Relaxed point defects in ZnTeAlSb (Pmm2)

Each is one defect in a periodic cell, named by the atoms that it adds and removes. Nearby atoms may have rearranged, and its site needn't be the most stable one. Unless it was free, the lattice is the bulk crystal's, which may come from another functional.

Zn in place of one Sb atom (Al12Sb11Te12Zn13, charge -3), relaxed in r2SCAN:
48
Lattice="-8.7441 0 6.114 8.7441 0 6.114 0 13.0549 0" pbc="T T T"
Te 0.009 6.529 1.547
Te -0.01 2.186 1.564
Te -0.02 10.88 1.566
Al -2.194 2.173 3.148
Al -2.167 6.522 3.169
Al 2.183 6.532 3.246
Al -2.199 10.875 3.151
Al 2.192 1.821 3.36
Al 2.185 11.245 3.36
Sb 6.578 0.007 4.649
Sb 2.196 4.274 4.573
Sb 2.18 8.79 4.572
Sb -2.212 13.051 4.642
Sb -6.56 0.002 4.674
Sb -6.55 4.336 4.673
Sb -2.156 4.35 4.667
Sb 6.523 4.362 4.665
Sb -6.562 8.72 4.673
Sb -2.158 8.696 4.663
Sb 6.523 8.71 4.668
Zn 2.18 0.005 4.851
Zn 0.112 0.003 5.827
Zn 4.251 13.048 5.831
Zn 0.068 4.329 6.042
Zn 0.058 8.725 6.049
Zn 4.302 8.731 6.044
Zn -4.342 4.315 6.06
Zn 4.311 4.332 6.056
Zn -4.348 8.738 6.052
Zn -4.357 13.053 6.057
Te -4.348 2.176 7.681
Te -0.009 2.168 7.673
Te 4.383 2.161 7.678
Te -4.38 6.53 7.673
Te 0.011 6.526 7.682
Te 4.361 6.533 7.692
Te -4.357 10.875 7.681
Te -0.013 10.891 7.673
Te 4.376 10.89 7.683
Al -2.172 2.182 9.267
Al 2.187 2.164 9.258
Al -2.201 6.536 9.286
Al 2.184 6.529 9.314
Al -2.176 10.888 9.264
Al 2.18 10.893 9.26
Zn -0.017 0.005 12.178
Zn -0.024 4.319 12.163
Zn -0.03 8.745 12.173

Zn in place of one Sb atom (Al12Sb11Te12Zn13, charge +2, atomic moments summing to 0.4 μB), relaxed in r2SCAN:
48
Lattice="-8.7441 0 6.114 8.7441 0 6.114 0 13.0549 0" pbc="T T T"
Te 0.001 10.87 1.541
Te 0.001 2.178 1.559
Te 0.002 6.52 1.555
Al 2.217 2.353 3.106
Al 2.208 10.704 3.102
Al -2.154 2.241 3.184
Al -2.175 6.536 3.156
Al 2.176 6.528 3.153
Al -2.153 10.83 3.174
Zn 2.497 0 3.934
Sb -2.192 0.005 4.585
Sb 6.508 0.001 4.565
Sb -6.587 0.002 4.686
Sb -6.573 4.374 4.664
Sb -2.191 4.39 4.673
Sb 2.184 4.4 4.71
Sb 6.555 4.368 4.686
Sb -6.565 8.686 4.665
Sb -2.193 8.686 4.67
Sb 2.178 8.658 4.71
Sb 6.552 8.679 4.685
Zn -4.376 0.002 6.036
Zn -4.387 4.422 6.022
Zn -0.02 4.394 6.045
Zn -4.383 8.653 6.027
Zn -0.026 8.661 6.048
Zn 4.377 8.664 6.049
Zn 4.382 4.405 6.051
Zn -0.473 -0.001 6.448
Zn 4.764 0.002 6.413
Te -4.356 2.211 7.624
Te -4.355 10.853 7.631
Te 0.011 2.229 7.702
Te 4.352 2.231 7.713
Te -4.379 6.534 7.694
Te -0.017 6.529 7.685
Te 4.37 6.533 7.696
Te 0.01 10.825 7.706
Te 4.349 10.833 7.713
Al -2.226 2.244 9.277
Al 2.18 2.179 9.345
Al -2.197 6.525 9.29
Al 2.172 6.53 9.273
Al -2.227 10.809 9.284
Al 2.178 10.88 9.347
Zn -0.05 0.003 12.166
Zn 0.001 4.359 12.167
Zn 0.002 8.67 12.16

Zn in place of one Sb atom (Al12Sb11Te12Zn13, charge -2, atomic moments summing to 0.5 μB), relaxed in r2SCAN:
48
Lattice="-8.7441 0 6.114 8.7441 0 6.114 0 13.0549 0" pbc="T T T"
Te 0.005 6.534 1.546
Te -0.07 10.866 1.501
Te 0.037 2.186 1.554
Al -2.203 10.887 3.148
Al -2.104 2.163 3.189
Al -2.168 6.536 3.161
Al 2.184 6.529 3.219
Al 2.306 1.959 3.251
Al 2.052 11.103 3.265
Zn 2.194 0.007 4.605
Sb 2.223 4.3 4.595
Sb 2.148 8.756 4.598
Sb -6.553 0.001 4.692
Sb 6.408 0.028 4.693
Sb 6.555 4.349 4.652
Sb -6.552 4.359 4.674
Sb -2.133 4.366 4.659
Sb -6.564 8.699 4.683
Sb -2.186 8.706 4.657
Sb 6.499 8.696 4.657
Sb -2.045 13.032 4.684
Zn 4.072 0.141 6.041
Zn 0.076 4.308 6.043
Zn -4.332 4.355 6.018
Zn 4.36 4.356 6.047
Zn 4.295 8.745 6.044
Zn 0.286 12.908 6.015
Zn -4.288 13.034 6.02
Zn -4.36 8.733 6.066
Zn 0.01 8.694 6.054
Te -4.303 2.198 7.618
Te 0.035 2.131 7.677
Te -4.378 6.527 7.669
Te 0.006 6.502 7.672
Te 4.367 6.549 7.678
Te -0.041 10.837 7.74
Te -4.41 10.881 7.681
Te 4.339 10.918 7.692
Te 4.416 2.223 7.754
Al -2.166 2.165 9.26
Al 2.195 2.175 9.3
Al -2.201 6.523 9.275
Al 2.187 6.531 9.292
Al -2.263 10.903 9.304
Al 2.174 10.88 9.303
Zn -0.08 0.029 12.127
Zn -0.049 8.707 12.138
Zn -0.01 4.335 12.171

Al in place of one Te atom (Al13Sb12Te11Zn12, charge +1), loosely relaxed in r2SCAN:
48
Lattice="-8.7441 0 6.114 8.7441 0 6.114 0 13.0549 0" pbc="T T T"
Te 0.008 6.557 1.609
Te -0.008 10.848 1.614
Al 0.03 2.152 1.702
Al -2.275 2.139 2.966
Al 2.301 2.199 2.983
Al -2.211 6.518 3.194
Al 2.224 6.534 3.192
Al -2.221 10.866 3.199
Al 2.213 10.883 3.195
Sb -2.183 0.031 4.601
Sb 2.166 0.058 4.582
Sb -2.161 4.279 4.567
Sb 2.184 4.318 4.602
Sb -6.525 0.032 4.731
Sb 6.492 0.016 4.703
Sb -6.5 4.326 4.717
Sb 6.512 4.328 4.715
Sb -6.55 8.702 4.699
Sb -2.199 8.691 4.684
Sb 2.198 8.707 4.682
Sb 6.547 8.704 4.703
Zn -0.003 0.011 6.007
Zn -0.001 4.337 6.002
Zn -4.314 -0.001 6.078
Zn -4.282 4.349 6.055
Zn 4.31 4.354 6.08
Zn -4.362 8.697 6.094
Zn -0.001 8.702 6.059
Zn 4.357 8.708 6.1
Zn 4.287 13.047 6.065
Te -4.206 2.181 7.663
Te 0.006 2.175 7.666
Te 4.224 2.166 7.665
Te -4.334 6.509 7.695
Te -0.005 6.501 7.673
Te 4.343 6.518 7.707
Te -4.348 10.884 7.697
Te 0.003 10.901 7.677
Te 4.335 10.894 7.707
Al -2.106 2.176 9.31
Al 2.118 2.175 9.31
Al -2.165 6.529 9.319
Al 2.16 6.531 9.313
Al -2.169 10.869 9.308
Al 2.158 10.882 9.327
Zn 0.005 4.644 12.02
Zn -0.031 12.773 12.037
Zn 0 8.703 12.169

Al in place of one Te atom (Al13Sb12Te11Zn12, charge +3), loosely relaxed in r2SCAN:
48
Lattice="-8.7441 0 6.114 8.7441 0 6.114 0 13.0549 0" pbc="T T T"
Te 0.009 6.566 1.543
Te -0.001 10.887 1.542
Al -2.192 6.564 3.092
Al 2.205 6.564 3.108
Al -2.189 10.811 3.11
Al 2.184 10.816 3.111
Al -2.724 2.192 3.408
Al 2.699 2.198 3.386
Al -0.01 1.733 3.649
Sb -6.497 0.022 4.613
Sb 6.496 0.017 4.61
Sb -6.502 4.373 4.621
Sb -2.174 4.408 4.644
Sb 6.503 4.365 4.626
Sb -6.579 8.719 4.616
Sb -2.181 8.683 4.648
Sb 6.579 8.713 4.617
Sb 2.189 4.404 4.655
Sb 2.173 8.699 4.652
Sb -2.249 12.986 4.665
Sb 2.247 12.993 4.657
Zn -4.392 8.703 5.969
Zn -0.005 8.696 6.025
Zn 4.389 8.712 5.963
Zn 0.003 0.011 6.066
Zn -4.368 4.444 6.063
Zn 0.003 4.351 6.062
Zn 4.376 4.439 6.082
Zn -4.433 12.994 6.157
Zn 4.43 12.997 6.153
Te -4.266 2.2 7.591
Te -0.001 2.183 7.643
Te 4.259 2.195 7.601
Te 0 6.521 7.63
Te -4.37 6.572 7.646
Te 4.375 6.582 7.639
Te 0 10.904 7.616
Te -4.38 10.83 7.661
Te 4.38 10.836 7.659
Al -2.186 6.548 9.236
Al 2.191 6.557 9.231
Al -2.19 10.875 9.241
Al 2.191 10.881 9.24
Al -2.138 2.199 9.261
Al 2.132 2.202 9.264
Zn 0.001 4.751 11.87
Zn -0.001 12.711 11.864
Zn 0 8.716 12.128

Al in place of one Te atom (Al13Sb12Te11Zn12, charge +5), relaxed in r2SCAN:
48
Lattice="-8.7441 0 6.114 8.7441 0 6.114 0 13.0549 0" pbc="T T T"
Te -0.01 6.55 1.495
Te 0.011 10.849 1.502
Al -2.186 6.598 3.045
Al 2.164 6.592 3.044
Al -2.167 10.811 3.047
Al 2.19 10.811 3.047
Al -2.785 2.191 3.405
Al 2.797 2.161 3.399
Sb -6.511 4.367 4.585
Sb -2.163 4.384 4.605
Sb 2.124 4.351 4.592
Sb 6.478 4.368 4.587
Sb -2.22 8.704 4.62
Sb 2.218 8.7 4.618
Sb -6.487 13.036 4.583
Sb 2.161 13.025 4.604
Sb 6.511 13.037 4.581
Sb -2.127 13.051 4.586
Al 0.006 2.187 4.691
Zn 0 8.704 5.902
Zn -4.418 8.707 5.961
Zn 4.413 8.697 5.963
Zn -4.418 4.419 6.078
Zn 4.378 4.395 6.089
Zn -4.388 13.001 6.076
Zn 4.417 12.982 6.074
Zn -0.032 4.429 6.228
Zn 0.016 12.981 6.215
Te -4.247 2.177 7.566
Te 4.261 2.163 7.575
Te 4.362 6.545 7.611
Te -4.386 6.557 7.61
Te -0.004 6.59 7.625
Te 0.007 10.82 7.62
Te 4.385 10.847 7.61
Te -4.361 10.857 7.607
Te 0.005 2.175 7.695
Al -2.22 6.557 9.213
Al 2.206 6.559 9.217
Al -2.204 10.848 9.21
Al 2.22 10.848 9.208
Al -2.187 2.176 9.281
Al 2.194 2.175 9.281
Sb -2.169 8.705 10.71
Sb 2.161 8.705 10.711
Zn -0.017 4.717 11.846
Zn 0.009 12.675 11.851
Zn -0.003 8.702 12.091

Al in place of one Te atom (Al13Sb12Te11Zn12, charge -3), relaxed in r2SCAN:
48
Lattice="-8.7441 0 6.114 8.7441 0 6.114 0 13.0549 0" pbc="T T T"
Zn -0.001 8.702 0.014
Zn -0.008 0.222 0.099
Zn 0.005 4.126 0.097
Al 0.001 2.171 1.504
Te 0.005 6.511 1.568
Te -0.006 10.891 1.569
Al -1.967 2.178 3.076
Al 1.967 2.172 3.073
Al -2.142 6.501 3.222
Al 2.148 6.494 3.226
Al -2.147 10.909 3.228
Al 2.142 10.903 3.224
Sb -6.587 8.705 4.641
Sb 6.586 8.701 4.64
Sb -2.23 0.037 4.7
Sb 2.224 0.031 4.699
Sb -2.227 4.32 4.7
Sb 2.228 4.31 4.699
Sb -6.606 4.366 4.661
Sb 6.615 4.359 4.663
Sb -2.182 8.704 4.694
Sb 2.179 8.7 4.693
Sb -6.616 13.049 4.662
Sb 6.605 13.043 4.66
Zn -0.003 0 6.025
Zn 0.001 4.347 6.024
Zn -4.408 8.705 6.037
Zn 4.405 8.7 6.034
Zn -4.425 0.032 6.058
Zn 4.417 0.017 6.064
Zn -4.419 4.329 6.063
Zn 4.423 4.317 6.06
Zn -0.002 8.702 6.107
Te -4.397 2.178 7.727
Te 0 2.175 7.686
Te 4.398 2.169 7.731
Te -4.432 6.547 7.689
Te -0.001 6.516 7.693
Te 4.435 6.543 7.684
Te -4.435 10.864 7.688
Te 0.003 10.887 7.694
Te 4.432 10.855 7.691
Al -2.208 2.175 9.276
Al 2.208 2.179 9.278
Al -2.223 6.501 9.283
Al 2.225 6.507 9.279
Al -2.222 10.901 9.28
Al 2.224 10.906 9.284

Al in place of one Te atom (Al13Sb12Te11Zn12, charge +4, atomic moments summing to 0.5 μB), relaxed in r2SCAN:
48
Lattice="-8.7441 0 6.114 8.7441 0 6.114 0 13.0549 0" pbc="T T T"
Te -0.001 6.546 1.502
Te 0.001 10.861 1.505
Al -2.181 6.587 3.062
Al 2.181 6.592 3.061
Al -2.182 10.81 3.062
Al 2.181 10.819 3.065
Al -2.752 2.172 3.437
Al 2.763 2.176 3.428
Al 0.001 2.181 4.486
Sb -6.498 0.003 4.586
Sb 6.493 4.344 4.592
Sb -6.51 4.352 4.581
Sb -2.194 4.411 4.634
Sb 2.184 4.408 4.629
Sb -6.569 8.706 4.606
Sb -2.189 8.697 4.626
Sb 2.186 8.705 4.624
Sb 6.565 8.697 4.605
Sb -2.186 12.99 4.632
Sb 2.191 12.998 4.631
Sb 6.505 13.052 4.579
Zn -4.391 8.703 5.959
Zn 0 8.705 5.973
Zn 4.387 8.703 5.957
Zn -4.419 4.424 6.082
Zn -0.007 4.446 6.129
Zn 4.398 4.411 6.098
Zn -4.406 12.99 6.09
Zn 0.004 12.957 6.127
Zn 4.415 12.986 6.085
Te -4.275 2.18 7.574
Te 0.001 2.173 7.616
Te 4.285 2.169 7.585
Te -4.379 6.565 7.624
Te 0 6.565 7.64
Te 4.378 6.566 7.623
Te -4.378 10.84 7.625
Te 0.002 10.84 7.642
Te 4.38 10.84 7.623
Al -2.165 2.175 9.238
Al 2.168 2.175 9.238
Al -2.212 6.541 9.228
Al 2.212 6.554 9.225
Al -2.211 10.85 9.226
Al 2.214 10.859 9.227
Zn -0.006 4.719 11.84
Zn 0.002 12.682 11.836
Zn -0.002 8.705 12.093

Al in place of one Te atom (Al13Sb12Te11Zn12, charge -2, atomic moments summing to 0.4 μB), loosely relaxed in r2SCAN:
48
Lattice="-8.7441 0 6.114 8.7441 0 6.114 0 13.0549 0" pbc="T T T"
Zn -0.001 8.704 0.019
Al 0 2.157 1.532
Te 0.007 6.455 1.563
Te -0.004 10.95 1.554
Al -2.002 2.187 3.093
Al 2.003 2.201 3.087
Al -2.147 6.496 3.221
Al 2.157 6.502 3.225
Al -2.151 10.916 3.216
Al 2.145 10.92 3.216
Sb 6.545 13.041 4.648
Sb -2.217 0.038 4.695
Sb 2.203 0.048 4.691
Sb -6.539 4.339 4.658
Sb -2.211 4.324 4.707
Sb 2.217 4.327 4.706
Sb 6.556 4.327 4.671
Sb -6.576 8.701 4.673
Sb -2.171 8.706 4.675
Sb 2.168 8.712 4.677
Sb 6.575 8.694 4.674
Sb -6.568 13.049 4.659
Zn 0.002 4.35 6.049
Zn -4.377 8.701 6.045
Zn 4.374 8.703 6.044
Zn -0.006 13.053 6.044
Zn -4.395 0.023 6.082
Zn 4.377 0.019 6.083
Zn -4.378 4.334 6.101
Zn 4.385 4.324 6.099
Zn -0.002 8.703 6.095
Te -4.391 2.175 7.722
Te 0.001 2.173 7.699
Te 4.393 2.17 7.726
Te -4.401 6.543 7.709
Te 0.004 6.522 7.707
Te 4.409 6.543 7.703
Te -4.413 10.861 7.696
Te -0.001 10.879 7.701
Te 4.407 10.862 7.698
Al -2.213 2.161 9.265
Al 2.215 2.164 9.267
Al -2.198 6.503 9.309
Al 2.208 6.516 9.303
Al -2.212 10.875 9.291
Al 2.209 10.886 9.296
Zn -0.019 0.255 12.156
Zn 0.016 4.121 12.155

Al in place of one Sb atom (Al13Sb11Te12Zn12, charge -1, atomic moments summing to 0.4 μB), relaxed in r2SCAN:
48
Lattice="-8.7441 0 6.114 8.7441 0 6.114 0 13.0549 0" pbc="T T T"
Te 0.008 2.185 1.53
Te 0.006 6.532 1.548
Te -0.03 10.863 1.516
Al 2.22 2.073 3.198
Al -2.127 2.178 3.179
Al -2.169 6.535 3.16
Al 2.187 6.532 3.192
Al -2.166 10.882 3.165
Al 2.142 10.984 3.2
Al 2.189 0.002 4.619
Sb 2.205 4.333 4.613
Sb 2.17 8.727 4.619
Sb -6.552 0.003 4.683
Sb 6.425 0.009 4.68
Sb -6.558 4.363 4.67
Sb -2.164 4.366 4.658
Sb 6.549 4.354 4.654
Sb -6.569 8.696 4.67
Sb -2.181 8.703 4.661
Sb 6.524 8.696 4.653
Sb -2.062 13.051 4.675
Zn 0.041 4.342 6.03
Zn -4.356 4.358 6.032
Zn 4.359 4.354 6.044
Zn -4.37 8.709 6.041
Zn 0.012 8.702 6.048
Zn 4.331 8.718 6.041
Zn -4.307 13.051 6.029
Zn 4.172 0.037 6.114
Zn 0.181 13.018 6.107
Te -4.341 2.194 7.639
Te 0.018 2.177 7.697
Te 4.399 2.202 7.73
Te -4.374 6.53 7.668
Te 0.004 6.516 7.669
Te 4.372 6.537 7.678
Te -4.378 10.87 7.655
Te -0.019 10.86 7.721
Te 4.363 10.878 7.714
Al -2.199 2.172 9.277
Al 2.198 2.181 9.306
Al -2.197 6.524 9.272
Al 2.187 6.53 9.283
Al -2.239 10.888 9.294
Al 2.179 10.879 9.309
Zn -0.064 0.004 12.131
Zn -0.032 8.701 12.146
Zn -0.013 4.35 12.16

Al in place of one Zn atom (Al25Sb24Te24Zn23, charge +1), relaxed in r2SCAN:
96
Lattice="-8.7441 0 12.2281 -8.7441 0 -12.2281 -8.7441 -13.0549 0" pbc="T T T"
Te -13.116 -6.528 -10.655
Al -15.3 -6.527 -9.051
Al -10.931 -6.527 -9.051
Al -15.251 -10.889 -9.034
Al -10.979 -2.165 -9.035
Sb -15.306 -8.706 -7.564
Sb -10.926 -4.347 -7.564
Sb -10.934 0 -7.545
Sb -6.554 0 -7.545
Zn -17.489 -8.714 -6.171
Zn -13.115 -8.707 -6.175
Zn -13.117 -4.348 -6.175
Zn -8.743 -4.341 -6.172
Zn -8.744 0 -6.163
Te -13.115 -6.527 -4.551
Te -17.488 -10.884 -4.541
Te -13.108 -10.881 -4.537
Te -17.487 -6.535 -4.549
Te -8.743 -6.52 -4.549
Te -13.123 -2.173 -4.537
Te -8.743 -2.171 -4.542
Al -10.917 -10.846 -2.95
Al -15.313 -2.208 -2.95
Al -19.675 -10.878 -2.934
Al -15.301 -10.878 -2.934
Al -19.674 -6.536 -2.947
Al -15.3 -6.536 -2.946
Al -10.929 -6.519 -2.946
Al -6.555 -6.518 -2.947
Al -10.93 -2.177 -2.934
Al -6.556 -2.177 -2.934
Sb -15.274 -0.001 -1.46
Sb -2.215 0 -1.461
Sb -19.672 -8.703 -1.448
Sb -15.302 -8.703 -1.447
Sb -10.938 -8.692 -1.447
Sb -15.293 -4.362 -1.447
Sb -10.93 -4.351 -1.447
Sb -6.56 -4.351 -1.448
Sb -10.93 0 -1.448
Sb -6.557 0 -1.448
Zn -21.851 -8.693 -0.058
Zn -17.487 -8.702 -0.062
Zn -13.122 -8.698 -0.058
Zn -8.74 -8.671 -0.093
Zn -17.492 -4.385 -0.094
Zn -13.11 -4.357 -0.058
Zn -8.744 -4.353 -0.061
Zn -4.382 -4.362 -0.058
Zn -8.744 0 -0.054
Zn -13.091 0.001 -0.028
Zn -4.397 -0.001 -0.027
Te -21.844 -10.874 1.567
Te -17.488 -10.875 1.564
Te -13.131 -10.876 1.569
Te -8.743 -10.878 1.571
Te -17.488 -6.521 1.57
Te -13.116 -6.527 1.569
Te -8.743 -6.534 1.57
Te -17.487 -2.176 1.571
Te -13.099 -2.178 1.569
Te -8.743 -2.179 1.564
Te -4.388 -2.181 1.567
Al -19.658 -10.878 3.18
Al -15.317 -10.879 3.18
Al -10.979 -10.889 3.195
Al -15.299 -6.527 3.175
Al -10.932 -6.527 3.176
Al -15.252 -2.165 3.194
Al -10.914 -2.175 3.18
Al -6.573 -2.176 3.181
Sb -19.675 -8.703 4.667
Sb -15.301 -8.703 4.665
Sb -10.927 -8.707 4.664
Sb -10.931 -4.352 4.665
Sb -6.557 -4.352 4.667
Sb -15.305 -4.348 4.663
Sb -10.93 0.001 4.667
Sb -6.558 0 4.667
Zn -17.487 -8.688 6.048
Zn -8.746 -4.367 6.048
Zn -8.744 0 6.046
Zn -21.849 -13.052 6.061
Zn -13.118 -8.708 6.052
Zn -13.114 -4.347 6.053
Zn -4.384 -0.002 6.061
Te -17.488 -10.876 7.674
Te -13.124 -10.883 7.689
Te -13.115 -6.527 7.676
Te -13.108 -2.171 7.689
Te -8.744 -2.178 7.673
Al -15.313 -10.848 9.278
Al -10.918 -2.207 9.277
Sb -15.289 -8.692 10.779
Sb -10.944 -4.363 10.779
Al -8.745 0 12.199

Te in place of one Sb atom (Al24Sb23Te25Zn24, charge +1), relaxed in r2SCAN:
96
Lattice="-8.7441 0 12.2281 -8.7441 0 -12.2281 -8.7441 -13.0549 0" pbc="T T T"
Te -13.118 -6.532 -10.658
Al -15.306 -10.81 -9.097
Al -15.304 -6.53 -9.056
Al -10.933 -6.527 -9.052
Al -10.942 -2.19 -9.05
Sb -10.937 -4.355 -7.557
Sb -10.943 0.001 -7.583
Te -6.567 0.001 -7.583
Sb -15.306 -8.704 -7.535
Zn -17.504 -8.688 -6.164
Zn -13.104 -8.686 -6.17
Zn -13.121 -4.352 -6.169
Zn -8.76 -4.37 -6.169
Zn -17.589 -13.05 -6.102
Te -17.479 -10.872 -4.543
Te -13.13 -10.869 -4.545
Te -17.492 -6.521 -4.539
Te -13.116 -6.525 -4.538
Te -8.748 -6.533 -4.537
Te -13.117 -2.175 -4.547
Te -8.736 -2.181 -4.548
Al -19.687 -10.883 -2.934
Al -15.303 -10.882 -2.918
Al -10.923 -10.883 -2.937
Al -19.677 -6.526 -2.929
Al -15.304 -6.527 -2.935
Al -10.932 -6.528 -2.928
Al -6.56 -6.527 -2.934
Al -15.304 -2.174 -2.941
Al -10.942 -2.171 -2.936
Al -6.561 -2.171 -2.92
Sb -15.304 -4.347 -1.451
Sb -15.304 0.001 -1.454
Sb -19.672 -8.708 -1.445
Sb -15.304 -8.701 -1.444
Sb -10.937 -8.71 -1.445
Sb -6.56 -4.352 -1.445
Sb -10.928 -4.345 -1.445
Sb -10.926 0 -1.443
Sb -6.56 0 -1.432
Sb -2.196 0.001 -1.444
Zn -21.863 -8.697 -0.065
Zn -17.488 -8.7 -0.057
Zn -13.12 -8.703 -0.056
Zn -8.743 -8.698 -0.067
Zn -17.489 -4.358 -0.068
Zn -13.121 -4.359 -0.066
Zn -8.744 -4.355 -0.058
Zn -4.376 -4.351 -0.057
Zn -13.121 -0.001 -0.078
Zn -4.373 0 -0.051
Zn -8.747 0 -0.05
Te -21.866 -10.893 1.572
Te -17.491 -10.875 1.57
Te -13.121 -10.879 1.571
Te -8.745 -10.891 1.572
Te -17.492 -6.519 1.571
Te -13.118 -6.523 1.571
Te -8.748 -6.535 1.571
Te -17.489 -2.164 1.572
Te -13.123 -2.163 1.573
Te -8.747 -2.179 1.571
Te -4.377 -2.175 1.571
Al -15.306 -2.244 3.132
Al -19.668 -10.865 3.178
Al -15.306 -10.874 3.182
Al -10.942 -10.864 3.178
Al -15.304 -6.524 3.172
Al -10.932 -6.527 3.177
Al -10.925 -2.189 3.178
Al -6.562 -2.179 3.183
Sb -10.93 0.001 4.647
Sb -19.672 -8.699 4.67
Sb -15.305 -8.696 4.67
Sb -10.936 -8.699 4.672
Sb -15.305 -4.35 4.692
Sb -10.929 -4.354 4.671
Sb -6.56 -4.358 4.67
Sb -6.563 0.001 4.669
Zn -21.783 -13.049 6.119
Zn -17.488 -8.706 6.058
Zn -13.121 -8.703 6.058
Zn -13.106 -4.362 6.061
Zn -8.743 -4.347 6.057
Zn -8.747 0 6.062
Zn -4.378 0.001 6.064
Te -17.491 -10.882 7.681
Te -13.117 -10.879 7.681
Te -13.117 -6.528 7.689
Te -13.13 -2.178 7.683
Te -8.747 -2.172 7.681
Al -15.304 -10.879 9.288
Al -10.923 -2.17 9.291
Sb -15.303 -8.706 10.778
Sb -10.938 -4.344 10.782
Zn -8.743 -0.001 12.15

Sb in place of one Te atom (Al24Sb25Te23Zn24, charge -1), relaxed in r2SCAN:
96
Lattice="-8.7441 0 12.2281 -8.7441 0 -12.2281 -8.7441 -13.0549 0" pbc="T T T"
Te -13.121 -6.533 -10.657
Al -15.372 -10.878 -9.091
Al -10.934 -6.53 -9.05
Al -15.314 -6.537 -9.043
Al -10.917 -2.163 -9.042
Sb -19.684 -13.043 -7.555
Sb -15.293 -13.042 -7.555
Sb -15.293 -8.714 -7.556
Sb -10.93 -4.351 -7.565
Zn -17.488 -8.699 -6.185
Zn -13.12 -8.7 -6.17
Zn -13.116 -4.349 -6.18
Zn -8.744 -4.349 -6.175
Zn -8.744 -0.002 -6.186
Te -17.488 -10.879 -4.543
Te -13.111 -10.88 -4.538
Te -17.488 -6.523 -4.542
Te -13.118 -6.517 -4.547
Te -8.743 -6.522 -4.546
Te -13.113 -2.183 -4.545
Te -8.744 -2.173 -4.541
Al -19.673 -10.879 -2.939
Al -15.302 -10.879 -2.938
Al -10.93 -10.879 -2.917
Al -19.674 -6.526 -2.935
Al -15.302 -6.527 -2.936
Al -10.935 -6.526 -2.938
Al -6.552 -6.526 -2.936
Al -15.296 -2.174 -2.937
Al -10.93 -2.173 -2.935
Al -6.558 -2.174 -2.934
Sb -19.68 -13.053 -1.444
Sb -15.296 -13.053 -1.444
Sb -19.681 -8.704 -1.446
Sb -15.297 -8.704 -1.446
Sb -10.909 -8.689 -1.448
Sb -15.304 -4.352 -1.444
Sb -10.928 -4.348 -1.444
Sb -6.56 -4.347 -1.443
Sb -15.325 -0.013 -1.447
Sb -2.161 -0.012 -1.445
Zn -21.877 -13.042 -0.065
Zn -17.488 -13.048 -0.064
Zn -13.099 -13.036 -0.065
Zn -21.876 -8.722 -0.064
Zn -17.489 -8.708 -0.064
Zn -13.101 -8.716 -0.064
Zn -13.116 -4.349 -0.054
Zn -4.372 -4.349 -0.053
Zn -8.742 -12.969 0.01
Zn -8.746 -8.786 0.007
Zn -8.744 -4.352 -0.048
Zn -17.488 -4.347 -0.049
Sb -8.744 -10.876 1.544
Te -21.859 -10.884 1.582
Te -17.488 -10.879 1.577
Te -13.117 -10.879 1.582
Te -17.488 -6.537 1.571
Te -13.11 -6.53 1.572
Te -8.744 -6.52 1.564
Te -17.488 -2.181 1.567
Te -13.121 -2.169 1.575
Te -8.744 -2.162 1.572
Te -4.366 -2.167 1.573
Al -10.86 -10.879 3.138
Al -19.683 -10.88 3.17
Al -15.292 -10.879 3.17
Al -15.298 -6.531 3.178
Al -10.916 -6.537 3.186
Al -15.314 -2.163 3.187
Al -10.932 -2.169 3.179
Al -6.554 -2.169 3.178
Sb -19.675 -13.051 4.675
Sb -15.302 -13.05 4.673
Sb -19.675 -8.706 4.67
Sb -15.302 -8.706 4.671
Sb -10.939 -8.713 4.672
Sb -15.302 -4.351 4.663
Sb -10.929 -4.348 4.662
Sb -6.558 -4.348 4.662
Zn -13.115 -4.35 6.048
Zn -17.488 -13.05 6.058
Zn -17.489 -8.705 6.057
Zn -13.112 -8.695 6.058
Zn -8.743 -4.346 6.052
Zn -13.121 -0.007 6.06
Zn -4.368 -0.002 6.059
Te -17.487 -10.878 7.691
Te -13.121 -10.877 7.69
Te -13.114 -6.516 7.683
Te -13.118 -2.185 7.685
Te -8.744 -2.175 7.684
Al -15.301 -10.878 9.312
Al -10.935 -2.173 9.293
Sb -15.325 -8.689 10.782
Sb -10.928 -4.352 10.784
